Relaxed structures from a DFT study of an O vacancy near the interface of La-doped HfO2/SiO2 on Si(001)

They can include metastable forms and reference structures, such as a clean host or a free molecule. Learned potentials proposed many of the starting structures, and made any amorphous part.

A reaction's end (H5Hf29La4O127Si122, charge +1), relaxed in HSE06:
287
Lattice="10.8885 0 0 0 10.8885 0 -0.2157 0.2866 38.3443" pbc="T T T"
Si 7.406 1.569 0.238
Si 3.579 9.522 0.344
Si 6.476 6.66 0.374
Si 9.296 4.032 0.52
Si 4.359 4.393 0.53
Si 1.661 7.067 0.473
Si 10.009 10.087 0.637
Si 0.734 1 0.694
Si 5.569 2.672 1.544
Si 5.348 8.372 1.557
Si 0.042 8.243 1.734
Si 2.545 0.075 1.843
Si 2.8 5.556 1.846
Si 8.057 5.569 1.753
Si 8.284 0.145 1.876
Si 10.788 2.83 1.87
Si 4.076 1.464 2.982
Si 9.477 6.924 3.046
Si 6.75 9.641 3.002
Si 6.763 4.106 3.072
Si 1.352 4.194 3.109
Si 4.1 7.016 3.117
Si 1.299 9.573 3.232
Si 9.479 1.54 3.306
Si 5.391 0.1 4.388
Si 2.726 2.81 4.411
Si 5.42 5.543 4.405
Si 10.836 5.559 4.422
Si 8.106 8.278 4.394
Si 10.845 0.097 4.54
Si 2.701 8.257 4.533
Si 8.072 2.866 4.566
Si 6.706 1.447 5.825
Si 1.363 1.462 5.822
Si 4.038 4.202 5.774
Si 9.491 4.225 5.83
Si 1.3 6.889 5.823
Si 6.786 6.891 5.778
Si 9.442 9.617 5.809
Si 4.063 9.65 5.817
Si 10.846 2.829 7.146
Si 5.411 8.253 7.137
Si 2.699 0.097 7.186
Si 8.091 0.085 7.154
Si 5.36 2.834 7.159
Si 2.663 5.521 7.151
Si 8.13 5.566 7.183
Si 10.822 8.27 7.155
Si 4.019 1.479 8.539
Si 9.46 1.456 8.487
Si 1.305 4.175 8.514
Si 6.746 4.18 8.508
Si 4.03 6.896 8.49
Si 9.48 6.928 8.533
Si 1.307 9.619 8.519
Si 6.748 9.617 8.513
Si -0.048 0.127 9.85
Si 5.403 0.113 9.854
Si 2.625 2.807 9.882
Si 8.071 2.779 9.857
Si 5.377 5.538 9.861
Si -0.043 5.552 9.853
Si 2.665 8.232 9.865
Si 8.101 8.271 9.873
Si 9.47 4.151 11.132
Si 4 4.16 11.199
Si 6.741 6.899 11.218
Si 4.036 9.636 11.166
Si 9.457 9.672 11.178
Si 1.277 1.469 11.275
Si 6.702 1.454 11.289
Si 1.32 6.864 11.256
Si 8.099 5.446 12.48
Si -0.071 8.309 12.49
Si 5.381 8.303 12.539
Si 8.127 0.106 12.601
Si 5.253 2.799 12.631
Si 10.764 2.866 12.592
Si 2.667 5.441 12.621
Si 2.704 10.972 12.552
Si 9.479 6.851 13.73
Si 6.689 4.165 13.883
Si 4.039 6.899 13.855
Si 6.752 9.634 13.942
Si 1.299 9.654 13.859
Si 9.418 1.526 13.987
Si 3.893 1.439 14.094
Si 1.286 4.081 14.057
Si 0.306 0.489 15.078
Si 0.211 5.871 15.111
Si 7.915 7.925 15.061
Si 2.467 8.059 15.121
Si 5.621 5.797 15.175
Si 5.6 0.314 15.281
Si 7.749 2.626 15.293
Si 1.968 2.195 15.408
O 6.783 6.885 15.631
O 1.333 6.971 15.571
O 6.683 1.457 15.752
O 8.845 8.378 16.334
H 5.021 5.228 16.409
H 10.792 10.89 16.414
O 10.415 5.457 16.532
O 3.166 8.584 16.508
O 8.188 3.435 16.649
O 5.022 10.493 16.644
O 1.992 2.366 17.086
Si 3.765 9.799 17.363
O 2.603 10.844 17.677
Si 8.865 8.322 17.924
Si 10.451 5.642 18.109
Si 8.082 3.975 18.156
Si 1.871 1.258 18.291
O 7.179 5.314 18.336
O 9.396 9.746 18.412
O 9.826 7.114 18.547
O 7.39 7.991 18.486
O 0.33 0.826 18.627
O 9.553 4.428 18.685
O 1.041 5.606 18.747
O 4.263 9.213 18.807
O 7.44 2.805 19.046
O 5.139 6.729 19.03
Si 6.758 6.645 19.15
Si 10.243 10.691 19.412
O 2.541 1.675 19.706
Si 4.213 7.852 19.716
O 5.634 0.985 19.854
Si 1.984 5.782 20.037
O 2.744 7.219 19.975
O 3.129 4.65 20.066
Si 6.478 2.288 20.223
O 0.233 9.583 20.262
O 9.267 0.573 20.405
O 5.521 3.586 20.608
O 7.211 6.672 20.706
O 2.773 9.879 20.889
O 5.014 8.448 21.016
Hf 4.659 10.575 21.002
O 0.539 3.119 21.239
Si 4.194 4.301 21.23
O 1.01 5.685 21.36
La 9.878 7.427 21.436
Si 1.31 9.81 21.489
Hf 2.084 1.98 21.631
O 7.356 2.115 21.578
O 9.447 5.022 21.584
O 8.387 9.158 21.639
Si 0.008 4.439 21.955
O 4.811 5.596 21.972
Hf 8.233 0.278 22.055
O 0.978 0.349 22.221
O 3.847 0.897 22.318
O 3.416 3.418 22.327
La 7.25 4.622 22.349
Hf 6.697 8.278 22.296
O 6.225 10.372 22.298
O 0.954 8.624 22.478
O 7.701 6.757 23.137
O 9.476 0.557 23.503
O 0.008 4.164 23.538
O 2.541 6.888 23.722
O 10.136 7.357 23.703
Hf 4.359 6.316 23.834
O 5.226 8.053 23.831
O 1.925 1.957 23.934
O 5.758 2.297 24.088
Hf 3.934 1.63 24.21
O 6.02 4.967 24.342
O 7.49 9.067 24.324
Hf 0.35 0.789 24.379
Hf 1.014 7.915 24.468
Hf 8.557 7.399 24.914
O 1.254 9.996 25.022
O 4.072 10.708 25.072
Hf 5.817 9.641 25.284
O 0.705 6.054 25.441
Hf 10.665 4.286 25.493
O 8.929 5.419 25.564
O 10.416 2.134 25.691
Hf 6.012 3.485 25.688
O 4.062 5.834 25.788
O 4.194 2.574 26.198
O 9.846 8.37 26.167
O 7.733 2.819 26.315
O 2.143 7.958 26.309
O 4.764 8.59 26.602
Hf 2.767 9.835 26.614
O 6.613 10.861 26.618
Hf 2.227 5.951 26.748
O 7.324 7.267 26.675
O 1.454 4.034 26.802
O 1.822 0.749 27.141
O 6.301 4.89 27.244
Hf 5.335 6.694 27.179
Hf 9.195 1.967 27.398
O 9.829 4.083 27.538
Hf 8.24 5.452 27.543
O 9.756 10.896 27.669
Hf 3.294 1.925 27.934
Hf 9.164 8.826 27.947
O 4.147 10.807 28.019
O 3.732 5.928 28.247
O 1.028 6.154 28.402
Hf 6.204 0.28 28.516
O 1.906 9.447 28.535
O 9.068 6.881 28.733
O -0.107 2.142 28.786
Hf 0.675 4.041 28.787
O 7.445 9.468 28.839
O 7.657 1.734 28.923
Hf 0.538 11.089 28.984
O 5.087 2.029 29.109
O 5.878 6.907 29.141
O 2.529 3.358 29.16
O 8.015 4.663 29.443
O 10.519 9.181 29.402
O 2.413 0.881 29.706
Hf 1.313 7.685 29.734
O 3.4 7.951 29.915
Hf 3.384 9.982 30.048
Hf 6.785 3.229 30.161
Hf 4.148 6.014 30.192
O 5.425 10.076 30.196
Hf 6.474 8.349 30.283
O 5.147 4.31 30.498
O -0.058 4.644 30.672
O 2.181 5.763 30.79
Hf 9.095 5.951 30.832
O -0.16 7.166 30.937
O 0.041 0.503 31.079
O 8.12 7.807 31.121
La 3.642 2.307 31.222
O 1.606 9.128 31.303
O 5.26 7.247 31.647
O 6.172 1.942 31.684
O 1.217 2.903 31.774
O 7.902 4.229 31.832
Si 1.364 4.663 31.785
La 10.049 9.053 31.888
O 3.485 10.814 31.927
Si 0.085 1.745 32.124
O 9.448 2.252 32.181
O 3.05 4.329 32.483
O 9.33 6.44 32.887
Si 8.565 3.33 33.012
O 0.782 5.278 33.148
H 7.707 9.862 33.065
Si 4.858 7.351 33.228
Hf 2.455 9.634 33.153
Si 6.106 1.943 33.306
O 3.365 7.915 33.381
O 0.471 1.28 33.648
O 4.871 2.99 33.617
O 4.96 5.797 33.731
Si 4.057 4.436 33.76
O 5.881 0.427 33.855
O 7.464 2.545 33.904
Si 10.232 5.548 33.853
O 5.826 8.497 33.884
O 0.427 9.68 33.882
O 9.496 4.113 34.046
Si 6.633 9.885 34.105
O 3.125 10.669 34.694
Si 0.07 11.032 34.765
O 3.286 4.454 35.141
O 9.415 0.357 35.232
O 10.515 6.147 35.315
O 7.284 9.851 35.571
O 2.765 2.06 36.024
Si 2.637 0.448 36.062
O 1.016 11.045 36.069
Si 2.565 3.627 36.32
O 1.032 4.138 36.38
Si 8.308 10.817 36.389
Si 0.13 5.457 36.689
O 7.378 1.057 37.114
O 3.471 10.702 37.301
O 0.948 6.593 37.47
H 6.9 7.467 37.483
O 9.151 10.001 37.489
O 9.747 5.013 37.555
H 0.863 1.793 37.699
O 3.297 3.979 37.686
O 5.16 5.804 38.245
O 8.045 3.202 38.279
O 2.442 8.525 38.265

A reaction's end (H5Hf29La4O127Si122, charge +1), relaxed in HSE06:
287
Lattice="10.8885 0 0 0 10.8885 0 -0.2157 0.2866 38.3443" pbc="T T T"
Si 7.369 1.513 0.173
Si 3.559 9.482 0.345
Si 6.451 6.63 0.359
Si 9.255 3.98 0.504
Si 4.333 4.37 0.523
Si 1.639 7.033 0.47
Si 9.964 10.051 0.551
Si 0.7 0.961 0.662
Si 5.542 2.634 1.512
Si 5.324 8.335 1.553
Si 8.024 5.526 1.736
Si -0.001 8.219 1.69
Si 2.509 0.042 1.826
Si 8.254 0.103 1.823
Si 2.776 5.527 1.846
Si 10.757 2.787 1.85
Si 4.046 1.434 2.959
Si 9.449 6.892 3.017
Si 6.729 9.613 2.981
Si 6.727 4.068 3.054
Si 1.32 4.158 3.092
Si 4.075 6.986 3.114
Si 1.256 9.54 3.205
Si 9.44 1.494 3.273
Si 5.365 0.073 4.366
Si 2.699 2.78 4.394
Si 5.394 5.51 4.394
Si 10.809 5.533 4.401
Si 8.082 8.247 4.373
Si 10.811 0.065 4.519
Si 8.046 2.83 4.542
Si 2.667 8.233 4.514
Si 1.334 1.433 5.802
Si 6.679 1.419 5.808
Si 4.01 4.172 5.761
Si 9.463 4.196 5.808
Si 1.273 6.862 5.807
Si 6.762 6.863 5.762
Si 4.035 9.626 5.797
Si 9.415 9.587 5.794
Si 8.067 0.059 7.139
Si 5.337 2.809 7.146
Si 10.823 2.805 7.128
Si 2.64 5.497 7.138
Si 5.387 8.23 7.119
Si 10.8 8.245 7.142
Si 2.675 0.075 7.17
Si 8.109 5.54 7.167
Si 9.439 1.433 8.473
Si 3.996 1.456 8.527
Si 1.282 4.153 8.5
Si 6.724 4.158 8.495
Si 4.008 6.874 8.476
Si 9.459 6.904 8.521
Si 1.286 9.597 8.506
Si 6.724 9.594 8.499
Si 5.384 0.094 9.843
Si 10.822 0.108 9.839
Si 8.053 2.761 9.845
Si 5.361 5.521 9.85
Si 10.827 5.533 9.843
Si 2.607 2.79 9.871
Si 2.647 8.213 9.854
Si 8.083 8.253 9.861
Si 9.451 4.135 11.124
Si 3.983 4.145 11.19
Si 1.302 6.848 11.247
Si 6.725 6.883 11.21
Si 4.02 9.618 11.157
Si 9.44 9.655 11.169
Si 6.686 1.437 11.278
Si 1.259 1.453 11.265
Si 8.087 5.435 12.476
Si 5.369 8.29 12.533
Si 10.802 8.293 12.485
Si 2.691 10.959 12.542
Si 8.114 0.095 12.594
Si 5.241 2.787 12.622
Si 10.749 2.853 12.585
Si 2.655 5.431 12.614
Si 9.466 6.837 13.733
Si 6.675 4.155 13.879
Si 4.027 6.89 13.853
Si 1.286 9.643 13.85
Si 6.742 9.623 13.936
Si 9.404 1.518 13.984
Si 1.273 4.072 14.047
Si 3.884 1.426 14.083
Si 0.296 0.481 15.071
Si 0.206 5.862 15.112
Si 7.904 7.915 15.063
Si 2.459 8.056 15.118
Si 5.609 5.789 15.173
Si 5.595 0.308 15.274
Si 7.738 2.624 15.296
Si 1.96 2.186 15.393
O 6.771 6.876 15.635
O 1.328 6.965 15.568
O 6.674 1.452 15.752
O 8.831 8.37 16.341
H 5.011 5.219 16.408
H 10.789 10.882 16.41
O 10.427 5.453 16.544
O 3.15 8.588 16.509
O 5.02 10.485 16.639
O 8.174 3.438 16.654
O 1.989 2.365 17.073
Si 3.764 9.797 17.362
O 2.614 10.851 17.692
Si 8.866 8.321 17.93
Si 10.459 5.644 18.119
Si 8.083 3.985 18.161
Si 1.872 1.268 18.284
O 7.189 5.329 18.351
O 9.404 9.745 18.415
O 7.394 8 18.509
O 0.334 0.827 18.623
O 9.83 7.116 18.554
O 9.559 4.428 18.691
O 1.046 5.611 18.772
O 4.271 9.212 18.804
O 7.438 2.824 19.06
O 5.144 6.731 19.059
Si 6.763 6.653 19.171
Si 10.247 10.697 19.409
O 2.53 1.709 19.7
Si 4.219 7.865 19.729
O 5.626 1.027 19.87
O 2.747 7.238 19.993
O 3.137 4.672 20.113
Si 1.988 5.801 20.06
Si 6.482 2.321 20.244
O 0.231 9.597 20.278
O 9.274 0.592 20.396
O 5.534 3.623 20.646
O 7.211 6.689 20.73
O 2.776 9.926 20.872
O 5.016 8.47 21.03
Hf 4.669 10.599 21.004
O 0.542 3.134 21.273
Si 4.201 4.32 21.276
O 1.01 5.706 21.382
La 9.884 7.447 21.456
Si 1.322 9.827 21.491
Hf 2.087 1.984 21.625
O 7.369 2.14 21.594
O 9.447 5.044 21.595
O 8.405 9.184 21.645
Si 0.007 4.46 21.971
O 4.814 5.604 22.04
Hf 8.256 0.308 22.054
O 0.988 0.361 22.235
O 3.858 0.91 22.332
Hf 6.713 8.316 22.302
O 6.248 10.406 22.285
O 3.423 3.412 22.353
La 7.257 4.651 22.394
O 1 8.624 22.472
O 7.735 6.81 23.15
O 9.494 0.594 23.509
O -0.004 4.208 23.557
O 10.146 7.443 23.737
O 2.569 6.897 23.759
O 1.928 1.985 23.949
Hf 4.401 6.373 23.891
O 5.249 8.12 23.853
O 5.747 2.46 24.087
Hf 3.949 1.71 24.193
O 7.506 9.126 24.337
Hf 0.357 0.83 24.404
O 6.077 5.088 24.397
Hf 1.049 7.948 24.472
Hf 8.573 7.471 24.94
O 1.278 10.025 25.016
O 4.131 10.795 25.091
Hf 5.835 9.68 25.315
Hf 10.661 4.342 25.509
O 0.714 6.1 25.462
O 8.922 5.496 25.594
O 10.39 2.185 25.697
Hf 5.978 3.605 25.728
O 4.107 5.876 25.847
O 4.184 2.643 26.2
O 9.839 8.41 26.235
O 7.668 2.852 26.334
O 2.159 7.994 26.319
O 4.741 8.627 26.597
Hf 2.771 9.881 26.615
O 6.714 10.737 26.749
O 1.461 4.073 26.797
Hf 2.248 5.997 26.766
O 7.362 7.413 26.783
O 1.799 0.791 27.115
O 6.333 5.008 27.296
Hf 5.343 6.795 27.283
Hf 9.154 2.018 27.396
O 9.822 4.135 27.534
Hf 8.267 5.54 27.578
O 9.698 10.941 27.665
Hf 3.29 1.953 27.92
Hf 9.059 8.889 27.969
O 4.14 10.864 27.985
O 3.743 5.991 28.29
O 1.016 6.175 28.409
O 1.857 9.487 28.518
Hf 6.192 0.313 28.591
O -0.128 2.181 28.765
Hf 0.695 4.055 28.765
Hf 0.5 0.236 28.939
O 7.641 1.774 28.934
O 9.026 6.943 28.85
O 5.079 2.073 29.1
O 2.539 3.392 29.152
O 5.822 7.134 29.248
O 7.497 9.567 29.169
O 8.046 4.665 29.433
O 10.466 9.223 29.389
O 2.376 0.925 29.678
Hf 1.238 7.713 29.752
O 3.31 7.987 29.94
Hf 3.267 10.015 30.079
Hf 6.767 3.267 30.167
O 5.29 10.158 30.207
Hf 4.123 6.085 30.252
O 5.152 4.383 30.486
Hf 6.37 8.52 30.514
O -0.042 4.652 30.661
O 2.149 5.801 30.812
Hf 9.165 5.848 30.815
O 0.033 0.537 31.048
O 10.66 7.237 30.989
La 3.644 2.314 31.219
O 1.545 9.178 31.297
O 7.98 7.588 31.362
O 6.147 1.976 31.652
O 5.165 7.291 31.729
O 1.217 2.919 31.753
O 7.928 4.197 31.82
Si 1.39 4.668 31.806
La 9.999 9.218 31.857
O 3.392 10.849 31.943
Si 0.1 1.759 32.122
O 9.453 2.226 32.2
H 7.927 7.372 32.314
O 3.042 4.339 32.468
O 9.274 6.344 32.91
Si 8.553 3.293 33.026
O 0.754 5.256 33.152
Hf 2.408 9.635 33.185
Si 6.082 1.895 33.285
Si 4.776 7.355 33.334
O 3.261 7.887 33.423
O 0.528 1.287 33.629
O 4.84 2.964 33.59
O 5.874 0.383 33.769
Si 4.036 4.406 33.769
O 4.913 5.776 33.762
Si 6.743 9.801 33.79
O 7.423 2.54 33.888
Si 10.211 5.494 33.882
O 0.371 9.708 33.858
O 5.746 8.445 34.008
O 9.494 4.05 34.073
O 3.114 10.648 34.699
Si 0.066 11.071 34.764
O 3.226 4.407 35.123
O 9.44 0.482 35.228
O 10.492 6.114 35.327
O 7.388 9.857 35.322
O 2.761 2.028 36.043
Si 2.636 0.418 36.073
O 1.015 11.018 36.063
Si 2.529 3.592 36.323
Si 8.274 10.805 36.273
O 0.99 4.087 36.377
Si 0.105 5.415 36.7
O 7.314 1.002 37.05
O 3.464 10.666 37.308
O 9.111 9.99 37.399
O 0.941 6.54 37.471
H 6.875 7.445 37.471
O 9.714 4.985 37.556
H 0.848 1.778 37.683
O 3.255 3.977 37.68
O 8.023 3.146 38.236
O 5.132 5.778 38.23
O 2.421 8.489 38.257
